Relaxed crystal structures

HgC4F6 (P-1), relaxed in rev-vdW-DF2:
{"group": "P-1", "cell": {"a": 4.947, "b": 5.823, "c": 6.732, "alpha": 104.59, "beta": 109.09, "gamma": 107.66}, "sites": [["Hg", "1a", 0, 0, 0], ["C", "2i", 0.1907, 0.3247, 0.737], ["C", "2i", 0.2089, 0.1318, 0.806], ["F", "2i", 0.0262, 0.4567, 0.7843], ["F", "2i", 0.3294, 0.4117, 0.615], ["F", "2i", 0.3846, 0.0132, 0.7394]]}

Si5C2F12 (P-43m), relaxed in rev-vdW-DF2:
{"group": "P-43m", "cell": {"a": 8.414}, "sites": [["Si", "4e", 0.26, 0.26, 0.26], ["Si", "6f", 0.256, 0, 0], ["C", "4e", 0.1308, 0.1308, 0.1308], ["F", "12i", 0.1089, 0.1089, 0.6336], ["F", "12i", 0.3692, 0.3692, 0.1526]]}

B4CF8 (I-4), relaxed in rev-vdW-DF2:
{"group": "I-4", "cell": {"a": 7.941, "c": 5.611}, "sites": [["C", "2a", 0, 0, 0], ["B", "8g", 0.1247, 0.0993, 0.1684], ["F", "8g", 0.1366, 0.2658, 0.1703], ["F", "8g", 0.2191, 0.015, 0.3244]]}

B6C2F12 (R-3), relaxed in rev-vdW-DF2:
{"group": "R-3", "cell": {"a": 10.623, "c": 7.753}, "sites": [["C", "6c", 0, 0, 0.101], ["B", "18f", 0.0088, 0.8671, 0.1803], ["F", "18f", 0.0459, 0.8655, 0.3427], ["F", "18f", -0.0245, 0.7506, 0.0836]]}

Si4CF12 (I23), relaxed in rev-vdW-DF2:
{"group": "I23", "cell": {"a": 8.094}, "sites": [["C", "2a", 0, 0, 0], ["Si", "8c", 0.1331, 0.1331, 0.1331], ["F", "24f", 0.0332, 0.2922, 0.1887]]}

Si8C3F22 (C2), relaxed in rev-vdW-DF2:
{"group": "C2", "cell": {"a": 15.512, "b": 10.045, "c": 8.451, "beta": 128.75}, "sites": [["C", "2a", 0, 0.1535, 0], ["C", "4c", 0.0538, -0.1408, 0.1202], ["Si", "4c", 0.0699, 0.0356, 0.22], ["Si", "4c", 0.0974, 0.2647, 0.0005], ["Si", "4c", 0.0494, -0.2526, 0.2956], ["Si", "4c", 0.1891, -0.1867, 0.1752], ["F", "4c", 0.0121, 0.0443, 0.3234], ["F", "4c", 0.1973, 0.0705, 0.3903], ["F", "4c", 0.2038, 0.1851, 0.0685], ["F", "4c", 0.1324, 0.3847, 0.151], ["F", "4c", 0.0396, 0.3227, -0.2195], ["F", "4c", 0.2152, -0.0878, 0.0638], ["F", "4c", 0.289, -0.1804, 0.4108], ["F", "4c", 0.1818, -0.3352, 0.1039], ["F", "4c", 0.0583, -0.4049, 0.2608], ["F", "4c", 0.1519, -0.2109, 0.5192], ["F", "4c", -0.0587, -0.2321, 0.2741]]}

HgTaF6 (P-1), relaxed in rev-vdW-DF2:
{"group": "P-1", "cell": {"a": 6.762, "b": 6.773, "c": 7.189, "alpha": 73.1, "beta": 106.37, "gamma": 108.63}, "sites": [["Hg", "2i", 0.0616, -0.1021, 0.1749], ["Ta", "2i", 0.2657, -0.2607, 0.7556], ["F", "2i", 0.1702, -0.2897, 0.4712], ["F", "2i", 0.3546, -0.2218, 0.0186], ["F", "2i", 0.2119, 0.0165, 0.6521], ["F", "2i", -0.0236, -0.3729, 0.7835], ["F", "2i", 0.5513, -0.1479, 0.7118], ["F", "2i", 0.2914, -0.5465, 0.8191]]}

B9C3F15 (R-3), relaxed in rev-vdW-DF2:
{"group": "R-3", "cell": {"a": 13.762, "c": 12.656}, "sites": [["C", "18f", 0.0926, 0.1326, 0.2061], ["B", "18f", 0.1256, 0.0379, 0.2016], ["B", "18f", 0.1285, 0.1896, 0.3188], ["B", "18f", 0.1563, 0.2246, 0.1186], ["F", "18f", 0.235, 0.0707, 0.1979], ["F", "18f", 0.0566, 0.1505, 0.3992], ["F", "18f", 0.1967, 0.2007, 0.0324], ["F", "18f", 0.2305, 0.2759, 0.3376], ["F", "18f", 0.169, 0.3264, 0.1238]]}

B6C2F12 (R-3), relaxed in HSE06+D3:
{"group": "R-3", "cell": {"a": 10.731, "c": 7.855}, "sites": [["C", "6c", 0, 0, 0.0991], ["B", "18f", 0.0079, 0.8687, 0.1774], ["F", "18f", 0.0432, 0.8666, 0.3364], ["F", "18f", -0.0238, 0.7549, 0.0831]]}
